Relaxed point defects in TeBa (P63/mmc)

Each is one defect in a periodic cell, named by the atoms that it adds and removes. Nearby atoms may have rearranged, and its site needn't be the most stable one. Unless it was free, the lattice is the bulk crystal's, which may come from another functional.

Ba in place of one Te atom (Ba25Te23, charge +3, atomic moments summing to 0.2 μB), loosely relaxed in r2SCAN+rVV10:
48
Lattice="-4.9034 8.4929 0 12.2585 4.2465 0 -4.9034 0 -16.6891" pbc="T T T"
Te -7.331 4.297 -16.652
Te -0.023 8.571 -16.669
Te -2.614 4.217 -16.616
Te -9.677 8.448 -16.573
Ba 0.002 2.87 -14.697
Ba 2.459 7.129 -14.669
Ba -2.499 7.11 -14.59
Ba -0.028 11.401 -14.632
Ba -4.938 2.852 -14.5
Ba -7.272 7.078 -14.537
Te 0.03 5.676 -12.631
Te -2.434 9.976 -12.566
Te -2.465 1.444 -12.515
Te 4.867 5.688 -12.488
Te 2.419 9.979 -12.526
Te -4.903 5.682 -12.416
Ba -0.014 2.851 -10.538
Ba -2.347 7.095 -10.497
Ba 2.41 7.131 -10.485
Ba 4.903 2.889 -10.389
Ba 7.347 7.093 -10.36
Ba 4.857 11.387 -10.39
Te -4.77 8.448 -8.472
Te 2.304 4.236 -8.435
Te -2.427 4.294 -8.4
Te 0.017 8.545 -8.369
Te 4.88 8.56 -8.367
Te 7.356 4.436 -7.964
Ba -2.002 1.505 -6.536
Ba 4.484 5.742 -6.511
Ba -4.855 5.679 -6.389
Ba -2.419 9.913 -6.353
Ba 2.437 9.86 -6.36
Ba -0.08 5.739 -6.328
Te 0.079 2.92 -4.185
Te 4.85 2.957 -4.172
Ba 7.384 5.018 -4.173
Te -2.528 7.106 -4.181
Te 2.389 7.152 -4.174
Te 4.985 11.395 -4.178
Ba 2.478 1.411 -2.011
Ba -0.082 5.73 -2.041
Ba 2.441 9.864 -1.99
Ba 7.4 9.924 -1.97
Ba 4.481 5.744 -1.831
Ba 10.26 5.755 -1.824
Te 7.367 4.451 -0.384
Te 0.011 8.525 -0.001

Ba in place of one Te atom (Ba25Te23, charge +1, atomic moments summing to 0.9 μB), relaxed in r2SCAN+rVV10:
48
Lattice="-4.9034 8.4929 0 12.2585 4.2465 0 -4.9034 0 -16.6891" pbc="T T T"
Te -2.564 4.232 -16.657
Te -7.314 4.307 -16.657
Te -0.047 8.572 -16.664
Te -9.694 8.452 -16.633
Ba 0.009 2.877 -14.696
Ba 2.447 7.13 -14.698
Ba -0.016 11.395 -14.658
Ba -4.919 2.839 -14.579
Ba -7.303 7.092 -14.586
Ba -2.482 7.107 -14.624
Te 0.018 5.685 -12.588
Te -2.444 9.966 -12.561
Te -2.452 1.457 -12.524
Te -4.898 5.69 -12.471
Te 4.874 5.701 -12.521
Te 2.43 9.961 -12.538
Ba -0.007 2.846 -10.477
Ba -2.393 7.115 -10.462
Ba 2.432 7.125 -10.456
Ba 4.909 2.887 -10.408
Ba 7.342 7.112 -10.386
Ba 4.874 11.382 -10.403
Te 2.356 4.248 -8.414
Te -2.445 4.304 -8.394
Te -4.815 8.454 -8.419
Te 0.022 8.544 -8.371
Te 4.881 8.564 -8.373
Te 7.349 4.371 -8.182
Ba -2.163 1.486 -6.476
Ba 4.628 5.734 -6.452
Ba -4.891 5.672 -6.352
Ba -0.043 5.721 -6.335
Ba -2.426 9.918 -6.341
Ba 2.446 9.944 -6.326
Te 0.106 2.91 -4.219
Te 4.876 2.935 -4.2
Te -2.519 7.079 -4.187
Te 2.349 7.164 -4.208
Te 4.957 11.376 -4.183
Ba 7.375 5.136 -3.64
Ba 2.478 1.427 -2.059
Ba -0.048 5.708 -2.068
Ba 2.433 9.874 -2.028
Ba 7.367 9.876 -2.006
Ba 4.547 5.768 -1.924
Ba 10.2 5.751 -1.915
Te 7.365 4.359 -0.201
Te 0 8.519 -0.017

Ba in place of one Te atom (Ba25Te23, charge -1, atomic moments summing to 0.3 μB), loosely relaxed in r2SCAN+rVV10:
48
Lattice="-4.9034 8.4929 0 12.2585 4.2465 0 -4.9034 0 -16.6891" pbc="T T T"
Te -4.89 8.522 -16.667
Te -7.348 4.309 -16.628
Te -2.51 4.272 -16.644
Te -9.757 8.48 -16.647
Te -0.017 8.583 -16.65
Ba 0.019 2.882 -14.671
Ba -4.919 2.865 -14.575
Ba -7.319 7.115 -14.581
Ba -2.453 7.119 -14.619
Ba 2.444 7.13 -14.641
Ba -0.018 11.4 -14.627
Te 0.021 5.675 -12.566
Te -2.478 1.465 -12.531
Te -4.892 5.692 -12.474
Te 4.887 5.707 -12.484
Te -2.432 9.971 -12.529
Te 2.435 9.977 -12.511
Ba -0.033 2.819 -10.444
Ba 4.914 2.891 -10.35
Ba -2.395 7.097 -10.44
Ba 2.422 7.128 -10.409
Ba 4.883 11.392 -10.37
Ba 7.347 7.116 -10.307
Te 2.351 4.237 -8.394
Te -2.411 4.321 -8.402
Te -4.79 8.439 -8.396
Te -0.014 8.526 -8.354
Te 4.859 8.594 -8.385
Te 7.384 4.337 -8.22
Ba -2.095 1.527 -6.442
Ba 4.562 5.8 -6.415
Ba -4.872 5.584 -6.293
Ba -0.045 5.713 -6.302
Ba -2.424 9.927 -6.293
Ba 2.412 9.886 -6.333
Ba 7.35 4.976 -4.807
Te -2.475 7.103 -4.155
Te 0.078 2.908 -4.139
Te 4.825 2.904 -4.108
Te 2.328 7.165 -4.138
Te 4.995 11.364 -4.149
Ba 2.467 1.432 -2.006
Ba -0.033 5.712 -2.019
Ba 4.737 5.768 -1.991
Ba 2.45 9.943 -2.033
Ba 7.387 9.879 -2.034
Ba 9.99 5.771 -1.942
Te 7.358 4.35 -0.108

Ba in place of one Te atom (Ba25Te23, charge -3, atomic moments summing to 0.4 μB), relaxed in r2SCAN+rVV10:
48
Lattice="-4.9034 8.4929 0 12.2585 4.2465 0 -4.9034 0 -16.6891" pbc="T T T"
Ba -0.057 2.806 -14.705
Ba -2.45 7.09 -14.686
Ba 2.502 7.091 -14.689
Ba -0.043 11.306 -14.654
Ba -4.895 2.916 -14.614
Ba -7.281 7.06 -14.61
Te -2.457 1.412 -12.472
Te -4.872 5.672 -12.457
Te 0.01 5.659 -12.547
Te 4.898 5.652 -12.474
Te -2.486 9.907 -12.514
Te 2.44 9.906 -12.487
Ba -0.018 2.836 -10.424
Ba 4.9 2.819 -10.409
Ba -2.417 7.079 -10.4
Ba 2.446 7.072 -10.425
Ba 7.355 7.054 -10.393
Ba 4.886 11.325 -10.401
Te 2.431 4.24 -8.381
Te -2.448 4.254 -8.361
Te -4.883 8.501 -8.385
Te 0.023 8.497 -8.353
Te 4.904 8.487 -8.373
Te 7.338 4.237 -8.35
Ba -2.433 1.416 -6.334
Ba -4.9 5.686 -6.341
Ba 0.01 5.669 -6.307
Ba 4.871 5.662 -6.335
Ba -2.444 9.922 -6.323
Ba 2.472 9.903 -6.309
Te -2.441 7.088 -4.261
Te 7.326 7.07 -4.274
Te 4.912 11.328 -4.263
Te 0.012 2.834 -4.247
Te 4.943 2.835 -4.218
Te 2.447 7.082 -4.182
Ba 2.5 1.434 -2.082
Ba 9.734 5.678 -2.124
Ba 7.35 9.824 -2.12
Ba -0.048 5.647 -2.04
Ba 4.908 5.65 -2.044
Ba 2.514 9.935 -2.025
Ba -0.007 0.003 -0.03
Te -2.451 4.246 -0.022
Te 7.295 4.25 -0.008
Te 2.445 4.294 -0.041
Te 4.917 8.445 -0.003
Te 0.065 8.49 -0.033
